Relaxed structures from a DFT study of Ag at the Σ5 (001) twist grain boundary in bcc Mo

They can include metastable forms and reference structures, such as a clean host or a free molecule. Learned potentials proposed many of the starting structures, and made any amorphous part.

A periodic cell (AgMo163), relaxed in r2SCAN with the first 32 atoms held:
164
Lattice="9.9636 0 0 0 9.9636 0 -1.9842 1.9842 26.1971" pbc="T T T"
Mo 8.542 0.077 0
Mo 5.398 1.915 0
Mo 3.56 5.059 0
Mo 0.416 6.897 0
Mo 2.547 2.244 0.391
Mo 6.412 4.729 0.389
Mo 7.529 7.226 0.391
Mo 1.431 9.711 0.389
Mo 3.637 0.346 1.726
Mo 0.344 1.646 1.73
Mo 8.619 5.328 1.726
Mo 5.326 6.629 1.73
Mo 7.367 2.426 1.924
Mo 4.48 3.487 1.946
Mo 1.596 4.55 1.923
Mo 2.384 7.408 1.924
Mo 9.462 8.469 1.946
Mo 6.578 9.532 1.923
Mo 4.986 2.981 24.251
Mo 1.066 5.079 24.274
Mo 3.925 5.868 24.273
Mo 0.004 7.963 24.251
Mo 6.049 10.062 24.274
Mo -1.057 10.85 24.273
Mo 1.845 2.138 24.471
Mo -1.837 3.827 24.467
Mo 6.827 7.12 24.471
Mo 3.145 8.81 24.467
Mo 6.228 4.914 25.808
Mo -1.239 6.03 25.807
Mo 1.246 9.896 25.808
Mo 3.743 11.012 25.807
Mo 8.488 0.493 3.416
Mo 5.457 1.496 3.411
Mo 2.485 2.451 3.399
Mo 9.464 3.486 3.408
Mo 6.478 4.519 3.394
Mo 3.506 5.476 3.416
Mo 0.475 6.477 3.41
Mo 7.466 7.433 3.397
Mo 4.483 8.467 3.408
Mo 1.499 9.503 3.394
Mo 3.489 0.486 4.947
Mo 0.496 1.503 4.942
Mo 8.471 5.468 4.943
Mo 5.477 6.484 4.943
Mo 7.47 2.487 4.983
Mo 4.486 3.483 4.998
Mo 1.501 4.481 4.992
Mo 2.487 7.47 4.983
Mo 9.468 8.466 5
Mo 6.482 9.462 4.992
Mo 5.478 1.491 6.547
Mo 2.493 2.489 6.549
Mo -0.491 3.482 6.543
Mo 6.477 4.482 6.536
Mo 0.496 6.474 6.545
Mo 7.474 7.468 6.543
Mo 4.488 8.464 6.542
Mo 1.492 9.467 6.535
Mo 3.492 5.472 6.553
Mo 8.472 10.455 6.555
Mo 0.502 1.492 8.094
Mo 7.482 2.483 8.107
Mo 8.467 5.472 8.096
Mo 5.483 6.473 8.097
Mo 2.496 7.468 8.103
Mo 6.477 9.468 8.147
Mo 3.484 10.46 8.106
Mo 4.489 3.474 8.152
Mo 1.5 4.49 8.15
Mo -0.497 8.455 8.155
Mo 5.477 1.497 9.678
Mo 2.501 2.527 9.705
Mo -0.476 3.477 9.679
Mo 6.466 4.473 9.666
Mo 3.495 5.448 9.697
Mo 0.501 6.465 9.667
Mo 7.478 7.498 9.686
Mo 4.505 8.465 9.67
Mo 1.475 9.476 9.668
Mo 8.457 10.412 9.703
Mo 0.498 1.497 11.147
Mo 5.509 6.457 11.146
Mo 2.552 7.565 11.134
Mo 7.571 2.542 11.171
Mo 8.387 5.406 11.164
Mo 3.377 10.388 11.195
Mo 4.631 3.341 11.375
Mo 1.361 4.652 11.372
Mo -0.304 8.292 11.393
Mo 6.289 9.644 11.355
Mo 2.423 2.765 12.71
Mo 3.578 5.279 12.688
Mo 7.444 7.692 12.678
Mo 8.505 10.197 12.684
Mo 6.51 4.794 13.015
Mo -0.426 3.055 13.101
Ag 4.618 8.103 13.099
Mo 1.3 10.001 13.199
Mo 6.724 2.022 13.503
Mo -0.723 5.912 13.48
Mo 1.806 7.059 13.507
Mo 4.201 10.931 13.512
Mo 4.823 3.16 14.812
Mo 1.159 4.853 14.824
Mo -0.132 8.107 14.825
Mo 6.151 9.789 14.843
Mo 1.924 1.912 15.033
Mo 7.978 3.982 15.049
Mo 6.913 6.865 14.999
Mo 2.974 8.996 15.049
Mo -0.943 11.052 15.023
Mo 4.077 6.037 15.063
Mo 6.931 1.979 16.496
Mo -0.006 3.008 16.517
Mo 2.984 3.986 16.521
Mo 5.992 4.961 16.523
Mo -0.957 5.986 16.493
Mo 1.967 6.98 16.501
Mo 4.982 7.99 16.524
Mo 7.976 8.962 16.511
Mo 0.989 9.95 16.529
Mo 4.013 10.962 16.512
Mo 4.973 2.988 18.042
Mo 1.007 4.985 18.047
Mo -0.01 7.973 18.044
Mo 1.988 1.988 18.101
Mo 7.971 3.988 18.103
Mo 3.986 5.981 18.093
Mo 6.976 6.969 18.091
Mo 2.988 8.968 18.101
Mo 5.984 9.962 18.052
Mo -1 10.966 18.089
Mo 6.973 1.993 19.642
Mo -0.994 5.978 19.648
Mo 1.989 6.976 19.643
Mo 7.972 8.962 19.648
Mo -0.001 2.992 19.655
Mo 2.99 3.981 19.65
Mo 5.983 4.976 19.66
Mo 4.982 7.972 19.654
Mo 0.999 9.961 19.661
Mo 3.985 10.958 19.655
Mo 4.984 2.988 21.196
Mo 0.997 4.984 21.204
Mo 3.986 5.971 21.213
Mo 6.966 6.973 21.249
Mo 0.001 7.969 21.198
Mo 5.979 9.966 21.204
Mo -0.996 10.953 21.213
Mo 1.986 1.992 21.254
Mo 7.984 3.98 21.256
Mo 3.001 8.96 21.255
Mo 6.974 2.008 22.781
Mo 0.003 2.984 22.792
Mo 2.995 3.959 22.787
Mo 6.02 4.982 22.803
Mo -1.031 5.969 22.798
Mo 1.994 6.989 22.781
Mo 4.985 7.966 22.79
Mo 7.976 8.941 22.786
Mo 1.036 9.962 22.802
Mo 3.95 10.949 22.8

A periodic cell (AgMo163), relaxed in r2SCAN with the first 32 atoms held:
164
Lattice="9.9636 0 0 0 9.9636 0 -1.9842 1.9842 26.1971" pbc="T T T"
Mo 8.542 0.077 0
Mo 5.398 1.915 0
Mo 3.56 5.059 0
Mo 0.416 6.897 0
Mo 2.547 2.244 0.391
Mo 6.412 4.729 0.389
Mo 7.529 7.226 0.391
Mo 1.431 9.711 0.389
Mo 3.637 0.346 1.726
Mo 0.344 1.646 1.73
Mo 8.619 5.328 1.726
Mo 5.326 6.629 1.73
Mo 7.367 2.426 1.924
Mo 4.48 3.487 1.946
Mo 1.596 4.55 1.923
Mo 2.384 7.408 1.924
Mo 9.462 8.469 1.946
Mo 6.578 9.532 1.923
Mo 4.986 2.981 24.251
Mo 1.066 5.079 24.274
Mo 3.925 5.868 24.273
Mo 0.004 7.963 24.251
Mo 6.049 10.062 24.274
Mo -1.057 10.85 24.273
Mo 1.845 2.138 24.471
Mo -1.837 3.827 24.467
Mo 6.827 7.12 24.471
Mo 3.145 8.81 24.467
Mo 6.228 4.914 25.808
Mo -1.239 6.03 25.807
Mo 1.246 9.896 25.808
Mo 3.743 11.012 25.807
Mo 8.487 0.494 3.417
Mo 5.456 1.496 3.41
Mo 2.483 2.453 3.399
Mo 9.463 3.485 3.406
Mo 6.479 4.521 3.396
Mo 3.506 5.475 3.414
Mo 0.475 6.479 3.411
Mo 7.465 7.434 3.396
Mo 4.482 8.467 3.408
Mo 1.497 9.504 3.393
Mo 3.486 0.489 4.944
Mo 8.468 5.468 4.948
Mo 5.475 6.486 4.939
Mo 0.493 1.503 4.96
Mo 7.469 2.487 4.985
Mo 4.483 3.487 5.002
Mo 1.497 4.481 4.99
Mo 2.486 7.473 4.988
Mo 9.464 8.468 4.997
Mo 6.479 9.463 4.994
Mo 2.488 2.488 6.549
Mo -0.492 3.483 6.536
Mo 6.478 4.484 6.541
Mo 0.494 6.475 6.55
Mo 7.468 7.476 6.546
Mo 4.48 8.468 6.546
Mo 1.487 9.47 6.531
Mo 5.476 1.494 6.551
Mo 3.491 5.469 6.554
Mo 8.472 10.457 6.557
Mo 0.495 1.493 8.144
Mo 7.481 2.489 8.11
Mo 4.497 3.479 8.146
Mo 1.495 4.498 8.144
Mo 8.459 5.483 8.096
Mo 5.478 6.476 8.091
Mo 2.498 7.466 8.102
Mo -0.5 8.449 8.146
Mo 6.462 9.468 8.143
Mo 3.475 10.46 8.102
Mo -0.488 3.522 9.634
Mo 1.484 9.424 9.626
Mo 5.479 1.493 9.683
Mo 2.539 2.558 9.687
Mo 6.461 4.474 9.683
Mo 3.485 5.444 9.704
Mo 0.498 6.474 9.683
Mo 7.474 7.502 9.701
Mo 4.499 8.473 9.691
Mo 8.418 10.386 9.693
Mo 5.48 6.474 11.148
Ag 0.5 1.489 11.184
Mo 7.629 2.537 11.158
Mo 8.368 5.406 11.175
Mo 2.59 7.538 11.173
Mo 3.329 10.408 11.158
Mo 4.675 3.326 11.379
Mo 1.335 4.633 11.37
Mo -0.336 8.311 11.369
Mo 6.284 9.622 11.382
Mo 2.463 2.745 12.689
Mo 3.553 5.218 12.699
Mo 7.409 7.73 12.697
Mo 8.499 10.2 12.691
Mo 6.389 4.931 13.122
Mo 4.579 8.014 13.122
Mo -0.368 3.111 13.248
Mo 1.351 9.852 13.267
Mo 6.745 2.041 13.467
Mo -0.759 5.931 13.478
Mo 1.762 7.018 13.476
Mo 4.219 10.907 13.468
Mo 4.845 3.12 14.826
Mo 1.133 4.835 14.829
Mo -0.13 8.107 14.835
Mo 6.119 9.825 14.822
Mo 1.933 1.887 15.011
Mo 7.962 3.986 15.037
Mo 4.049 6.073 15.025
Mo 6.915 6.872 15.024
Mo 3.003 8.963 15.034
Mo -0.935 11.058 15.012
Mo 6.941 1.978 16.493
Mo -0.007 3.005 16.519
Mo 2.99 3.98 16.504
Mo 5.981 4.957 16.519
Mo -0.957 5.981 16.501
Mo 1.959 6.965 16.497
Mo 4.983 7.988 16.514
Mo 7.975 8.964 16.504
Mo 1.007 9.941 16.525
Mo 4.024 10.966 16.497
Mo 4.974 2.987 18.044
Mo 1.009 4.975 18.048
Mo -0.009 7.97 18.046
Mo 5.99 9.958 18.048
Mo 1.996 1.982 18.089
Mo 7.974 3.982 18.101
Mo 3.992 5.973 18.085
Mo 6.975 6.968 18.092
Mo 2.992 8.959 18.099
Mo -0.992 10.959 18.081
Mo 6.974 1.989 19.639
Mo 2.991 3.977 19.644
Mo -0.993 5.973 19.65
Mo 1.993 6.971 19.641
Mo 7.975 8.959 19.644
Mo 3.989 10.956 19.648
Mo 0.002 2.985 19.653
Mo 5.984 4.973 19.659
Mo 4.985 7.968 19.653
Mo 1.004 9.956 19.659
Mo 1.987 1.988 21.25
Mo 4.986 2.984 21.196
Mo 1 4.981 21.203
Mo 3.988 5.968 21.209
Mo 6.969 6.97 21.249
Mo 0.004 7.966 21.196
Mo 5.981 9.963 21.203
Mo -0.994 10.95 21.209
Mo 7.985 3.977 21.254
Mo 3.004 8.958 21.254
Mo 6.976 2.007 22.78
Mo 0.004 2.982 22.789
Mo 2.996 3.957 22.785
Mo 6.02 4.98 22.802
Mo -1.03 5.966 22.798
Mo 1.994 6.987 22.78
Mo 4.986 7.965 22.79
Mo 7.978 8.939 22.785
Mo 1.038 9.961 22.801
Mo 3.952 10.948 22.798

A slab (AgMo163), relaxed in r2SCAN with the first 32 atoms held:
164
Lattice="9.9636 0 0 0 9.9636 0 0 0 38.3" pbc="T T F"
Mo 6.091 0.108 15.738
Mo 8.925 0.887 15.743
Mo 5.013 2.987 15.703
Mo 1.109 5.09 15.738
Mo 3.943 5.869 15.743
Mo 0.031 7.969 15.703
Mo 1.841 2.189 15.95
Mo 8.189 3.787 15.952
Mo 6.823 7.171 15.95
Mo 3.207 8.769 15.952
Mo 3.747 1.057 17.239
Mo 6.282 4.921 17.241
Mo 8.729 6.039 17.239
Mo 1.3 9.903 17.241
Mo 6.525 2.136 17.725
Mo 3.495 3.86 17.706
Mo 1.543 7.118 17.725
Mo 8.477 8.842 17.706
Mo 9.441 1.721 18.032
Mo 0.591 4.265 18.031
Mo 4.458 6.703 18.032
Mo 5.572 9.247 18.031
Mo 1.653 2.368 19.405
Mo 8.374 3.621 19.4
Mo 6.635 7.35 19.405
Mo 3.392 8.603 19.4
Mo 7.506 0.505 19.589
Mo 4.61 1.551 19.585
Mo 5.417 4.436 19.588
Mo 2.524 5.487 19.589
Mo 9.592 6.533 19.585
Mo 0.435 9.418 19.588
Ag 5.948 0.029 6.182
Mo 2.233 1.896 6.523
Mo 4.84 3.07 6.53
Mo 8.148 3.945 6.543
Mo 0.866 5.119 6.514
Mo 4.147 5.849 6.533
Mo 0.277 7.869 6.508
Mo 2.854 9.043 6.54
Mo 8.891 0.971 6.553
Mo 6.935 7.073 6.554
Mo 1.002 0.018 7.934
Mo 7.042 2.012 7.922
Mo 0.038 2.983 7.907
Mo 3.009 3.994 7.946
Mo 6.029 4.982 7.923
Mo 8.978 5.986 7.937
Mo 5.018 7.936 7.926
Mo 8.002 8.964 7.918
Mo 3.996 1.008 7.985
Mo 2.048 6.966 7.96
Mo 6.006 0.005 9.509
Mo 8.992 1.002 9.549
Mo 5.017 2.985 9.543
Mo 4.033 5.972 9.55
Mo 0.026 7.98 9.526
Mo 2.019 1.994 9.563
Mo 8.005 3.979 9.558
Mo 1.023 4.987 9.553
Mo 7.003 6.978 9.561
Mo 3.025 8.965 9.562
Mo 4.012 0.996 11.119
Mo 7.002 1.992 11.091
Mo 0.025 2.988 11.092
Mo 3.02 3.977 11.103
Mo 6.016 4.981 11.104
Mo 8.995 5.988 11.106
Mo 2.036 6.976 11.105
Mo 5.017 7.978 11.092
Mo 7.998 8.971 11.086
Mo 1.03 9.962 11.107
Mo 6.013 0.008 12.66
Mo 9.002 0.989 12.679
Mo 2.017 1.998 12.721
Mo 5.014 2.993 12.669
Mo 8.017 3.979 12.72
Mo 1.025 4.995 12.678
Mo 4.02 5.969 12.673
Mo 6.995 6.976 12.726
Mo 0.03 7.969 12.659
Mo 3.03 8.964 12.726
Mo 7.006 2.011 14.225
Mo 0.033 2.99 14.22
Mo 3.024 3.967 14.231
Mo 2.023 6.995 14.231
Mo 5.016 7.973 14.218
Mo 8.008 8.947 14.224
Mo 1.071 0.008 14.259
Mo 3.976 0.99 14.26
Mo 6.052 4.99 14.26
Mo 8.96 5.97 14.259
Mo 2.523 0.503 21.052
Mo 9.501 1.536 21.055
Mo 6.527 2.493 21.066
Mo 3.5 3.496 21.064
Mo 0.528 4.455 21.055
Mo 7.505 5.485 21.051
Mo 4.519 6.518 21.054
Mo 1.545 7.475 21.066
Mo 8.482 8.478 21.064
Mo 5.51 9.436 21.055
Mo 1.528 2.487 22.621
Mo 8.499 3.502 22.622
Mo 6.51 7.469 22.621
Mo 3.518 8.484 22.622
Mo 7.503 0.504 22.658
Mo 4.518 1.501 22.658
Mo 5.509 4.489 22.658
Mo 2.522 5.486 22.658
Mo 9.499 6.483 22.658
Mo 0.527 9.471 22.658
Mo 2.521 0.502 24.197
Mo 9.497 1.505 24.197
Mo 6.512 2.497 24.196
Mo 3.518 3.49 24.203
Mo 0.531 4.489 24.196
Mo 7.503 5.484 24.197
Mo 4.515 6.487 24.197
Mo 1.53 7.479 24.196
Mo 8.5 8.472 24.203
Mo 5.513 9.471 24.196
Mo 7.502 0.507 25.804
Mo 4.522 1.502 25.803
Mo 1.528 2.496 25.782
Mo 8.497 3.491 25.796
Mo 5.512 4.487 25.802
Mo 2.52 5.489 25.804
Mo 9.504 6.484 25.803
Mo 6.51 7.478 25.782
Mo 3.515 8.473 25.795
Mo 0.53 9.469 25.803
Mo 2.522 0.494 27.344
Mo 9.487 1.501 27.342
Mo 6.509 2.497 27.317
Mo 3.529 3.492 27.345
Mo 0.53 4.5 27.341
Mo 7.503 5.476 27.344
Mo 4.505 6.483 27.342
Mo 1.527 7.478 27.317
Mo 8.511 8.473 27.345
Mo 5.512 9.482 27.341
Mo 1.526 2.495 28.899
Mo 6.508 7.477 28.899
Mo 7.484 0.513 28.982
Mo 4.525 1.521 28.984
Mo 8.493 3.474 28.983
Mo 5.532 4.48 28.982
Mo 2.502 5.495 28.982
Mo 9.507 6.503 28.984
Mo 3.511 8.456 28.983
Mo 0.55 9.462 28.982
Mo 6.51 2.498 30.324
Mo 1.528 7.48 30.324
Mo 2.536 0.634 30.422
Mo 9.626 1.486 30.421
Mo 3.389 3.507 30.424
Mo 0.515 4.36 30.42
Mo 7.517 5.616 30.422
Mo 4.644 6.468 30.421
Mo 8.37 8.489 30.424
Mo 5.497 9.342 30.42
Mo 1.526 2.498 31.806
Mo 6.507 7.48 31.806

A slab (AgMo163), relaxed in r2SCAN with the first 32 atoms held:
164
Lattice="9.9636 0 0 0 9.9636 0 0 0 38.3" pbc="T T F"
Mo 6.091 0.108 15.738
Mo 8.925 0.887 15.743
Mo 5.013 2.987 15.703
Mo 1.109 5.09 15.738
Mo 3.943 5.869 15.743
Mo 0.031 7.969 15.703
Mo 1.841 2.189 15.95
Mo 8.189 3.787 15.952
Mo 6.823 7.171 15.95
Mo 3.207 8.769 15.952
Mo 3.747 1.057 17.239
Mo 6.282 4.921 17.241
Mo 8.729 6.039 17.239
Mo 1.3 9.903 17.241
Mo 6.525 2.136 17.725
Mo 3.495 3.86 17.706
Mo 1.543 7.118 17.725
Mo 8.477 8.842 17.706
Mo 9.441 1.721 18.032
Mo 0.591 4.265 18.031
Mo 4.458 6.703 18.032
Mo 5.572 9.247 18.031
Mo 1.653 2.368 19.405
Mo 8.374 3.621 19.4
Mo 6.635 7.35 19.405
Mo 3.392 8.603 19.4
Mo 7.506 0.505 19.589
Mo 4.61 1.551 19.585
Mo 5.417 4.436 19.588
Mo 2.524 5.487 19.589
Mo 9.592 6.533 19.585
Mo 0.435 9.418 19.588
Ag 2.057 2.051 6.182
Mo 9.111 1.056 6.549
Mo 5.09 3.147 6.535
Mo 7.891 3.875 6.542
Mo 1.093 5.156 6.534
Mo 3.931 5.773 6.521
Mo 7.133 7.132 6.52
Mo 9.886 7.728 6.506
Mo 5.96 9.819 6.537
Mo 2.999 9.078 6.552
Mo 1.026 0.006 7.921
Mo 4.04 0.957 7.923
Mo 7.009 1.977 7.914
Mo 9.96 2.988 7.921
Mo 6.019 4.994 7.947
Mo 2.041 7.001 7.93
Mo 5.007 7.963 7.907
Mo 8.013 8.99 7.934
Mo 3.036 4.006 7.977
Mo 8.99 5.952 7.964
Mo 6.006 0.001 9.546
Mo 9.004 0.998 9.549
Mo 2.029 1.997 9.522
Mo 5.013 2.987 9.543
Mo 0.04 7.976 9.525
Mo 8.001 3.97 9.562
Mo 1.026 4.981 9.55
Mo 4.019 5.98 9.551
Mo 7.007 6.979 9.564
Mo 3.029 8.976 9.559
Mo 1.041 0.008 11.098
Mo 4.012 1 11.103
Mo 7.005 1.993 11.093
Mo 0.038 2.986 11.091
Mo 3.023 3.982 11.105
Mo 6.011 4.984 11.114
Mo 8.995 5.967 11.116
Mo 2.024 6.982 11.095
Mo 5.016 7.978 11.092
Mo 8.016 8.965 11.096
Mo 6.009 0.007 12.673
Mo 9.001 0.989 12.679
Mo 2.017 1.996 12.706
Mo 5.016 2.991 12.668
Mo 8.015 3.98 12.72
Mo 1.029 4.994 12.678
Mo 4.02 5.968 12.674
Mo 6.998 6.98 12.725
Mo 0.031 7.972 12.658
Mo 3.034 8.964 12.723
Mo 7.007 2.012 14.229
Mo 0.035 2.99 14.217
Mo 3.026 3.965 14.229
Mo 2.024 6.995 14.228
Mo 5.016 7.971 14.221
Mo 8.008 8.947 14.229
Mo 1.071 0.009 14.254
Mo 3.978 0.986 14.255
Mo 6.053 4.988 14.261
Mo 8.96 5.969 14.262
Mo 2.523 0.504 21.051
Mo 9.501 1.536 21.055
Mo 6.527 2.494 21.066
Mo 3.5 3.496 21.064
Mo 0.528 4.454 21.054
Mo 7.505 5.486 21.051
Mo 4.519 6.518 21.054
Mo 1.545 7.475 21.066
Mo 8.482 8.478 21.064
Mo 5.511 9.437 21.054
Mo 1.528 2.488 22.621
Mo 8.5 3.503 22.622
Mo 6.51 7.47 22.621
Mo 3.518 8.485 22.622
Mo 7.503 0.505 22.658
Mo 4.518 1.502 22.658
Mo 5.509 4.49 22.658
Mo 2.522 5.487 22.658
Mo 9.499 6.483 22.658
Mo 0.527 9.472 22.658
Mo 2.521 0.502 24.197
Mo 9.497 1.506 24.197
Mo 6.511 2.498 24.196
Mo 3.518 3.491 24.202
Mo 0.531 4.489 24.196
Mo 7.503 5.484 24.197
Mo 4.515 6.488 24.196
Mo 1.53 7.479 24.196
Mo 8.5 8.473 24.203
Mo 5.513 9.471 24.196
Mo 7.502 0.508 25.804
Mo 4.522 1.503 25.802
Mo 1.528 2.497 25.782
Mo 8.497 3.492 25.795
Mo 5.512 4.489 25.802
Mo 2.52 5.49 25.804
Mo 9.504 6.484 25.803
Mo 6.51 7.479 25.782
Mo 3.516 8.474 25.795
Mo 0.53 9.47 25.802
Mo 2.522 0.495 27.344
Mo 9.487 1.502 27.342
Mo 6.509 2.498 27.317
Mo 3.529 3.493 27.345
Mo 0.53 4.501 27.341
Mo 7.504 5.477 27.344
Mo 4.505 6.484 27.342
Mo 1.527 7.479 27.317
Mo 8.511 8.475 27.345
Mo 5.512 9.483 27.341
Mo 1.526 2.496 28.899
Mo 6.508 7.478 28.899
Mo 7.484 0.514 28.982
Mo 4.525 1.522 28.984
Mo 8.493 3.475 28.983
Mo 5.532 4.481 28.982
Mo 2.503 5.496 28.982
Mo 9.507 6.504 28.984
Mo 3.511 8.457 28.983
Mo 0.55 9.463 28.982
Mo 6.51 2.499 30.324
Mo 1.528 7.481 30.324
Mo 2.536 0.635 30.422
Mo 9.626 1.488 30.421
Mo 3.389 3.509 30.423
Mo 0.516 4.362 30.42
Mo 7.518 5.617 30.422
Mo 4.645 6.47 30.421
Mo 8.37 8.491 30.423
Mo 5.497 9.344 30.42
Mo 1.526 2.5 31.806
Mo 6.508 7.482 31.806

A slab (AgMo163), relaxed in r2SCAN with the first 32 atoms held:
164
Lattice="9.9636 0 0 0 9.9636 0 0 0 38.3" pbc="T T F"
Mo 6.091 0.108 15.738
Mo 8.925 0.887 15.743
Mo 5.013 2.987 15.703
Mo 1.109 5.09 15.738
Mo 3.943 5.869 15.743
Mo 0.031 7.969 15.703
Mo 1.841 2.189 15.95
Mo 8.189 3.787 15.952
Mo 6.823 7.171 15.95
Mo 3.207 8.769 15.952
Mo 3.747 1.057 17.239
Mo 6.282 4.921 17.241
Mo 8.729 6.039 17.239
Mo 1.3 9.903 17.241
Mo 6.525 2.136 17.725
Mo 3.495 3.86 17.706
Mo 1.543 7.118 17.725
Mo 8.477 8.842 17.706
Mo 9.441 1.721 18.032
Mo 0.591 4.265 18.031
Mo 4.458 6.703 18.032
Mo 5.572 9.247 18.031
Mo 1.653 2.368 19.405
Mo 8.374 3.621 19.4
Mo 6.635 7.35 19.405
Mo 3.392 8.603 19.4
Mo 7.506 0.505 19.589
Mo 4.61 1.551 19.585
Mo 5.417 4.436 19.588
Mo 2.524 5.487 19.589
Mo 9.592 6.533 19.585
Mo 0.435 9.418 19.588
Ag 8.939 1.02 6.183
Mo 5.833 0.07 6.534
Mo 5.213 2.883 6.523
Mo 7.853 4.05 6.54
Mo 1.167 4.933 6.542
Mo 3.86 6.112 6.515
Mo 7.112 6.856 6.542
Mo 3.271 8.864 6.508
Mo 1.909 1.96 6.555
Mo 9.935 8.072 6.553
Mo 3.99 1.009 7.936
Mo 0.065 3.005 7.92
Mo 3.028 3.977 7.91
Mo 6.004 4.987 7.944
Mo 9.016 5.971 7.917
Mo 2.002 6.981 7.933
Mo 8.007 8.924 7.926
Mo 1.024 9.958 7.922
Mo 6.986 2.004 7.979
Mo 5.039 7.954 7.96
Mo 8.996 0.993 9.511
Mo 5.011 2.987 9.548
Mo 1.028 4.977 9.548
Mo 0.027 7.969 9.548
Mo 3.017 8.969 9.539
Mo 6.013 9.962 9.549
Mo 2.017 1.998 9.56
Mo 8.006 3.978 9.56
Mo 4.015 5.971 9.552
Mo 7.021 6.968 9.563
Mo 1.025 0.003 11.096
Mo 4.008 0.993 11.106
Mo 7.004 1.993 11.107
Mo 0.029 2.982 11.091
Mo 3.016 3.979 11.091
Mo 6.012 4.973 11.113
Mo 8.998 5.976 11.106
Mo 2.025 6.982 11.096
Mo 5.027 7.967 11.104
Mo 8.007 8.967 11.092
Mo 6.006 0.009 12.679
Mo 9.003 0.984 12.661
Mo 2.015 1.996 12.724
Mo 5.017 2.987 12.666
Mo 8.014 3.981 12.726
Mo 1.032 4.987 12.674
Mo 4.018 5.967 12.678
Mo 6.997 6.978 12.721
Mo 0.032 7.967 12.67
Mo 3.03 8.96 12.713
Mo 7.004 2.012 14.23
Mo 0.033 2.987 14.219
Mo 3.024 3.964 14.226
Mo 2.024 6.994 14.229
Mo 5.013 7.967 14.224
Mo 8.006 8.947 14.224
Mo 1.069 0.006 14.255
Mo 3.977 0.984 14.258
Mo 6.053 4.988 14.261
Mo 8.96 5.97 14.259
Mo 2.523 0.504 21.051
Mo 9.501 1.536 21.054
Mo 6.526 2.493 21.066
Mo 3.5 3.496 21.064
Mo 0.528 4.455 21.055
Mo 7.504 5.485 21.052
Mo 4.519 6.518 21.055
Mo 1.545 7.475 21.066
Mo 8.481 8.478 21.064
Mo 5.51 9.436 21.055
Mo 1.528 2.488 22.621
Mo 8.5 3.503 22.622
Mo 6.51 7.47 22.621
Mo 3.518 8.484 22.622
Mo 7.503 0.505 22.658
Mo 4.518 1.502 22.658
Mo 5.509 4.49 22.658
Mo 2.522 5.486 22.658
Mo 9.499 6.483 22.658
Mo 0.527 9.472 22.658
Mo 2.521 0.503 24.197
Mo 9.497 1.506 24.197
Mo 6.512 2.498 24.196
Mo 3.518 3.491 24.203
Mo 0.531 4.49 24.196
Mo 7.503 5.484 24.197
Mo 4.515 6.488 24.197
Mo 1.53 7.48 24.196
Mo 8.5 8.473 24.203
Mo 5.513 9.471 24.196
Mo 7.502 0.508 25.804
Mo 4.522 1.503 25.803
Mo 1.528 2.497 25.782
Mo 8.498 3.492 25.796
Mo 5.512 4.489 25.803
Mo 2.52 5.49 25.804
Mo 9.504 6.484 25.803
Mo 6.51 7.479 25.782
Mo 3.516 8.474 25.796
Mo 0.53 9.47 25.802
Mo 2.522 0.495 27.345
Mo 9.487 1.502 27.342
Mo 6.509 2.498 27.318
Mo 3.53 3.493 27.345
Mo 0.53 4.501 27.341
Mo 7.504 5.477 27.345
Mo 4.506 6.484 27.342
Mo 1.528 7.479 27.317
Mo 8.511 8.475 27.345
Mo 5.512 9.483 27.341
Mo 1.527 2.496 28.899
Mo 6.508 7.478 28.899
Mo 7.485 0.514 28.982
Mo 4.526 1.522 28.984
Mo 8.493 3.475 28.983
Mo 5.532 4.481 28.982
Mo 2.503 5.496 28.982
Mo 9.507 6.504 28.984
Mo 3.511 8.457 28.983
Mo 0.55 9.463 28.982
Mo 6.51 2.5 30.324
Mo 1.528 7.481 30.324
Mo 2.536 0.635 30.422
Mo 9.627 1.488 30.421
Mo 3.389 3.509 30.424
Mo 0.516 4.362 30.42
Mo 7.518 5.617 30.422
Mo 4.645 6.47 30.421
Mo 8.371 8.491 30.424
Mo 5.498 9.344 30.42
Mo 1.527 2.5 31.806
Mo 6.508 7.482 31.806
